Relaxed crystal structures

BaCd2 (Imma), relaxed in r2SCAN:
{"group": "Imma", "cell": {"a": 5.293, "b": 8.451, "c": 8.541}, "sites": [["Ba", "4e", 0, 0.25, 0.5521], ["Cd", "8h", 0, 0.0667, 0.1632]]}

BaCdPb (P63/mmc), relaxed in r2SCAN:
{"group": "P6_3/mmc", "cell": {"a": 5.054, "c": 9.698}, "sites": [["Ba", "2a", 0, 0, 0], ["Cd", "2c", "1/3", "2/3", 0.25], ["Pb", "2d", "1/3", "2/3", 0.75]]}

BaCdTl (P63/mmc), relaxed in r2SCAN:
{"group": "P6_3/mmc", "cell": {"a": 5.248, "c": 8.477}, "sites": [["Ba", "2a", 0, 0, 0], ["Cd", "2c", "1/3", "2/3", 0.25], ["Tl", "2d", "1/3", "2/3", 0.75]]}

BaCdGe (P63/mmc), relaxed in r2SCAN:
{"group": "P6_3/mmc", "cell": {"a": 4.696, "c": 9.611}, "sites": [["Ba", "2a", 0, 0, 0], ["Cd", "2c", "1/3", "2/3", 0.25], ["Ge", "2d", "1/3", "2/3", 0.75]]}

BaCdZn (P63/mmc), relaxed in r2SCAN:
{"group": "P6_3/mmc", "cell": {"a": 4.883, "c": 9.024}, "sites": [["Ba", "2a", 0, 0, 0], ["Cd", "2c", "1/3", "2/3", 0.25], ["Zn", "2d", "1/3", "2/3", 0.75]]}

BaCd2 (Fd-3m), relaxed in r2SCAN:
{"group": "Fd-3m", "origin": 2, "cell": {"a": 9.011}, "sites": [["Ba", "8a", 0.125, 0.125, 0.125], ["Cd", "16d", 0.5, 0.5, 0.5]]}
